Relaxed structures from a DFT study of the aqueous equilibrium [RuO3(OH)(H2O)]⁻ ⇌ [RuO3(OH)2]²⁻ + H⁺

They can include metastable forms and fragments. Learned potentials proposed many of the starting structures.

A dissolved species (2 H, 5 O and 1 Ru atoms, charge -2, triplet), relaxed in B3LYP-D4 in a continuum of water:
8
pbc="F F F"
Ru 0.12 -0.141 0.034
O -1.123 -0.988 1.427
O 1.47 0.561 -1.342
O -1.145 -0.189 -1.179
O 0.276 1.314 0.997
O 1.197 -1.503 0.28
H -1.905 -0.424 1.516
H 1.11 1.37 -1.733

A dissolved species (4 O and 1 Ru atoms, charge -2, triplet), relaxed in B3LYP-D4 in a continuum of water:
5
pbc="F F F"
Ru 0 0 0.001
O -0.22 1.727 -0.337
O -0.638 -0.949 -1.355
O 1.727 -0.35 0.203
O -0.87 -0.429 1.487

A dissolved species (2 H, 5 O and 1 Ru atoms, charge -2, triplet), relaxed in B3LYP-D4 in a continuum of water:
8
pbc="F F F"
Ru -0.005 0.018 0.09
O -1.913 -0.728 0.197
O 1.902 0.779 0.074
O 0.575 -1.192 1.217
O 0.066 -0.301 -1.632
O -0.655 1.542 0.661
H 1.918 1.538 -0.528
H -1.888 -1.656 -0.079

A dissolved species (2 H, 5 O and 1 Ru atoms, charge -2, triplet), relaxed in B3LYP-D4 in a continuum of water:
8
pbc="F F F"
Ru -0.548 0.238 0.259
O 1.559 0.348 -0.14
O -0.79 1.373 -1.051
O -0.19 -1.623 -0.093
O -2.281 -0.212 0.551
O -0.189 0.918 1.83
H 1.67 0.581 -1.074
H 0.768 -1.622 -0.282

A dissolved species (2 H, 5 O and 1 Ru atoms, charge -2, singlet), relaxed in B3LYP-D4 in a continuum of water:
8
pbc="F F F"
Ru 0.235 -0.102 0.199
O -0.893 0.498 1.766
O 1.39 1.127 0.537
O -1.096 0.468 -0.917
O 1.293 -0.67 -1.43
O 0.047 -1.745 0.671
H -1.693 0.858 1.349
H 0.716 -0.433 -2.175

A dissolved species (4 O and 1 Ru atoms, charge -2, singlet), relaxed in B3LYP-D4 in a continuum of water:
5
pbc="F F F"
Ru 0 -0.001 0
O 1.588 -0.708 -0.338
O -0.097 1.321 -1.175
O -1.532 -0.855 -0.241
O 0.041 0.243 1.754

A dissolved species (4 H, 6 O and 1 Ru atoms, charge -2, singlet), relaxed in B3LYP-D4 in a continuum of water:
11
pbc="F F F"
Ru 0.05 0.053 -0.221
O -1.185 -0.68 0.732
O -0.019 1.576 1.258
O 0.072 -1.267 -1.684
O 1.534 0.832 -0.594
O 1.349 -1.209 0.889
O -1.117 1.16 -1.359
H -0.773 1.36 1.827
H 0.633 -2.006 -1.396
H 0.774 -1.789 1.41
H -1.316 1.97 -0.862

A dissolved species (2 H, 5 O and 1 Ru atoms, charge -2, singlet), relaxed in B3LYP-D4 in a continuum of water:
8
pbc="F F F"
Ru 0.104 0.048 0.015
O 0.022 1.41 1.062
O -1.369 -1.03 0.135
O -0.871 1.085 -1.441
O 1.252 -0.521 -1.132
O 0.931 -1.072 1.465
H 0.241 -1.732 1.65
H -0.31 1.811 -1.755

A dissolved species (2 H, 5 O and 1 Ru atoms, charge -2, singlet), relaxed in B3LYP-D4 in a continuum of water:
8
pbc="F F F"
Ru 0.432 -0.422 0.273
O 0.555 -1.936 1.321
O 0.704 0.726 1.529
O 1.469 -0.93 -0.996
O 0.04 1.331 -1.023
O -1.404 -0.797 -0.046
H -0.102 2.09 -0.439
H -1.694 -0.062 -0.62

A dissolved species with 12 outer waters (26 H, 17 O and 1 Ru atoms, charge -2, triplet), relaxed in B3LYP-D4 in a continuum of water:
44
pbc="F F F"
Ru -1.062 -0.193 -0.15
O -2.337 -0.351 1.45
O 0.192 -0.093 -1.746
O -2.354 -0.482 -1.266
O -0.671 1.462 0.31
O -0.167 -1.547 0.538
H -2.954 0.397 1.428
H 1.113 0.042 -1.447
O -1.06 2.621 2.823
H -1.037 1.778 3.328
H -0.969 2.305 1.898
O -0.414 3.53 -1.509
H -0.379 3.01 -2.345
H -0.565 2.833 -0.83
O 1.496 -0.683 2.644
H 1.79 0.162 2.243
H 0.963 -1.088 1.926
O -0.352 1.712 -3.613
H 0.428 1.758 -4.186
H -0.135 1.007 -2.933
O -1.536 -4.004 0.55
H -2.396 -3.63 0.849
H -0.969 -3.206 0.5
O 2.051 1.623 1.025
H 2.451 1.025 0.354
H 1.094 1.611 0.803
O 2.208 3.984 -0.616
H 2.27 3.226 0.002
H 1.304 3.889 -0.995
O -3.788 -2.588 1.431
H -4.451 -2.488 0.731
H -3.273 -1.729 1.424
O -1.009 -0.034 3.795
H -0.087 -0.252 3.538
H -1.523 -0.207 2.961
O 0.49 -2.444 -2.978
H 0.33 -1.544 -2.572
H 0.925 -2.266 -3.824
O 2.969 -0.142 -0.879
H 2.787 -1.113 -0.803
H 3.664 -0.043 -1.545
O 2.038 -2.706 -0.646
H 1.645 -2.789 -1.543
H 1.28 -2.349 -0.127

A dissolved species with 12 outer waters (26 H, 17 O and 1 Ru atoms, charge -2, triplet), relaxed in B3LYP-D4 in a continuum of water:
44
pbc="F F F"
Ru 0.085 0.424 0.138
O -0.906 -0.725 1.498
O 1.229 1.488 -1.177
O -0.761 -0.344 -1.192
O -0.594 1.887 0.827
O 1.575 -0.236 0.767
H -1.875 -0.586 1.438
H 0.657 2.043 -1.744
O -0.388 -3.322 1.098
H 0.55 -3.302 0.807
H -0.608 -2.359 1.247
O 2.824 -0.116 -2.578
H 3.039 0.339 -3.405
H 2.23 0.52 -2.078
O 2.698 3.379 -0.018
H 2.205 2.624 -0.456
H 3.318 3.699 -0.69
O 0.788 -2.035 -2.809
H 1.575 -1.445 -2.818
H 0.163 -1.535 -2.243
O -3.159 -1.646 -1.214
H -2.31 -1.144 -1.241
H -2.864 -2.58 -1.094
O 0.013 -0.411 3.962
H -0.713 -0.61 4.571
H -0.369 -0.55 3.044
O -3.744 -0.541 1.211
H -4.162 -1.193 1.793
H -3.645 -1.002 0.338
O -0.405 3.459 -2.522
H -0.255 3.944 -1.674
H 0.089 3.962 -3.187
O 0.088 4.428 0.034
H -0.244 3.56 0.365
H 1.061 4.287 0.035
O 0.358 2.324 3.464
H 0.05 2.279 2.535
H 0.268 1.391 3.763
O 2.276 -2.858 0.289
H 2.913 -3.095 0.979
H 2.094 -1.9 0.433
O -2.11 -4.18 -0.791
H -1.427 -3.897 -0.123
H -1.603 -4.427 -1.579

A dissolved species with 12 outer waters (26 H, 17 O and 1 Ru atoms, charge -2, triplet), relaxed in B3LYP-D4 in a continuum of water:
44
pbc="F F F"
Ru -0.795 -0.522 0.602
O -2.514 -1.058 1.594
O 0.955 -0.099 -0.326
O -1.651 -0.581 -0.937
O -0.729 0.994 1.489
O -0.054 -1.95 1.251
H -3.168 -0.347 1.508
H 0.865 0.742 -0.813
O 2.381 -0.811 3.663
H 3.034 -0.332 4.193
H 1.522 -0.362 3.86
O -0.576 0.108 -3.337
H -1.307 0.211 -3.965
H -0.999 -0.178 -2.487
O -3.462 1.466 -1.32
H -2.876 0.681 -1.201
H -3.578 1.544 -2.279
O -1.956 -1.576 4.148
H -2.218 -1.386 3.2
H -2.746 -1.383 4.674
O -0.039 0.427 4.134
H -0.702 -0.292 4.271
H -0.248 0.742 3.227
O -1.4 3.066 -0.285
H -1.135 2.429 0.415
H -2.185 2.633 -0.691
O -3.464 -3.285 0.418
H -3.066 -3.285 -0.465
H -3.116 -2.454 0.844
O 1.463 -1.737 -2.372
H 1.267 -1.175 -1.568
H 0.905 -1.323 -3.054
O 0.58 2.321 -2.077
H -0.136 2.639 -1.474
H 0.165 1.621 -2.63
O 4.161 -1.366 -2.376
H 3.184 -1.498 -2.494
H 4.408 -0.713 -3.048
O 3.635 0.024 0.041
H 2.649 -0.081 0.033
H 3.926 -0.477 -0.753
O 3.256 2.517 -1.271
H 2.319 2.425 -1.553
H 3.447 1.682 -0.789

A dissolved species with 12 outer waters (26 H, 17 O and 1 Ru atoms, charge -2, triplet), relaxed in B3LYP-D4 in a continuum of water:
44
pbc="F F F"
Ru 0.295 0.149 1.039
O -0.893 -0.604 2.511
O 1.608 0.844 -0.363
O -0.735 -0.487 -0.227
O -0.01 1.776 1.63
O 1.599 -0.833 1.661
H -1.654 -0.013 2.634
H 1.186 1.55 -0.895
O 1.163 -0.16 -4.255
H 1.594 0.671 -4.504
H 1.677 -0.491 -3.476
O 0.927 -3.441 -1.433
H 0.895 -3.509 -0.452
H 1.421 -2.61 -1.606
O 2.336 -1.073 -1.977
H 2.084 -0.333 -1.334
H 3.3 -1.15 -1.929
O 3.629 2.216 0.692
H 2.916 1.64 0.285
H 4.278 2.352 -0.013
O -2.71 1.956 2.483
H -3.238 1.455 1.82
H -1.804 2.007 2.113
O 0.555 3.196 -1.629
H 0.89 3.631 -0.809
H 1.125 3.525 -2.339
O 0.912 -3.562 1.378
H 1.232 -2.645 1.52
H -0.02 -3.526 1.692
O -4.305 0.485 0.721
H -5.161 0.306 1.139
H -3.917 -0.408 0.536
O 1.445 3.985 0.89
H 0.876 3.252 1.226
H 2.328 3.557 0.842
O -3.047 -1.866 0.079
H -2.812 -2.422 0.852
H -2.201 -1.385 -0.096
O -1.232 0.315 -2.842
H -0.404 0.174 -3.352
H -1.002 0.065 -1.921
O -1.701 -3.067 2.229
H -1.41 -2.112 2.401
H -2.015 -3.408 3.079

A dissolved species with 12 outer waters (26 H, 17 O and 1 Ru atoms, charge -2, triplet), relaxed in B3LYP-D4 in a continuum of water:
44
pbc="F F F"
Ru 1.237 0.273 -0.49
O 0.055 -0.024 1.135
O 2.486 0.429 -2.112
O -0.166 0.453 -1.533
O 1.936 1.706 0.225
O 1.952 -1.295 -0.207
H -0.592 0.699 1.237
H 2.321 1.265 -2.573
O 1.293 -0.779 3.376
H 0.632 -0.764 4.083
H 0.82 -0.419 2.573
O 0.204 3.326 1.672
H 0.832 2.771 1.154
H -0.664 2.885 1.548
O 0.811 2.771 4.305
H 0.595 2.989 3.365
H 0.675 3.602 4.784
O 2.218 -1.684 -3.721
H 2.4 -1.39 -4.625
H 2.337 -0.869 -3.152
O -3.216 -2.187 -0.54
H -2.495 -2.354 0.122
H -4.038 -2.406 -0.076
O 1.524 -3.143 1.833
H 1.46 -2.463 2.539
H 1.708 -2.59 1.041
O -2.774 0.514 -0.868
H -3.008 -0.438 -0.739
H -1.817 0.497 -1.126
O -1.242 -2.333 1.292
H -0.801 -1.44 1.201
H -0.482 -2.932 1.417
O 5.061 0.275 -1.36
H 5.417 -0.479 -1.852
H 4.107 0.331 -1.643
O -2.194 1.911 1.395
H -2.639 1.534 2.168
H -2.521 1.394 0.614
O -4.269 1.667 -2.867
H -4.814 2.336 -2.428
H -3.739 1.259 -2.138
O -0.511 -1.888 -3.099
H -0.52 -1.096 -2.524
H 0.423 -1.914 -3.405

A dissolved species with 12 outer waters (26 H, 17 O and 1 Ru atoms, charge -2, triplet), relaxed in B3LYP-D4 in a continuum of water:
44
pbc="F F F"
Ru 0.01 0.574 0.63
O -1.391 -0.58 1.536
O 1.479 1.596 -0.386
O -1.196 1.22 -0.495
O 0.317 1.47 2.079
O 0.934 -0.89 0.35
H -2.188 -0.046 1.735
H 1.203 2.522 -0.486
O -0.894 -2.115 -2.693
H -0.987 -1.166 -2.944
H 0.067 -2.188 -2.489
O -0.887 0.637 -3.203
H -1.052 0.876 -2.264
H 0.089 0.721 -3.277
O -3.729 0.21 -0.814
H -3.468 -0.737 -0.743
H -2.852 0.66 -0.764
O -0.608 3.79 -1.32
H -0.402 3.702 -2.263
H -0.872 2.881 -1.045
O -3.902 0.805 1.88
H -4.531 0.227 2.337
H -4.008 0.591 0.921
O 3.58 0.181 3.279
H 2.995 -0.595 3.125
H 3.668 0.6 2.392
O -0.574 -1.616 3.836
H -1.076 -2.434 3.966
H -0.917 -1.232 2.974
O 1.837 -1.923 -2.026
H 1.988 -1.065 -2.48
H 1.575 -1.632 -1.123
O 1.881 0.739 -2.863
H 2.56 1.288 -3.28
H 1.768 1.094 -1.928
O -2.435 -2.25 -0.361
H -1.988 -1.7 0.333
H -1.84 -2.221 -1.147
O 1.923 -2.012 2.702
H 1.085 -1.942 3.218
H 1.652 -1.681 1.817
O 3.859 1.378 0.77
H 2.962 1.467 0.332
H 4.366 0.797 0.184
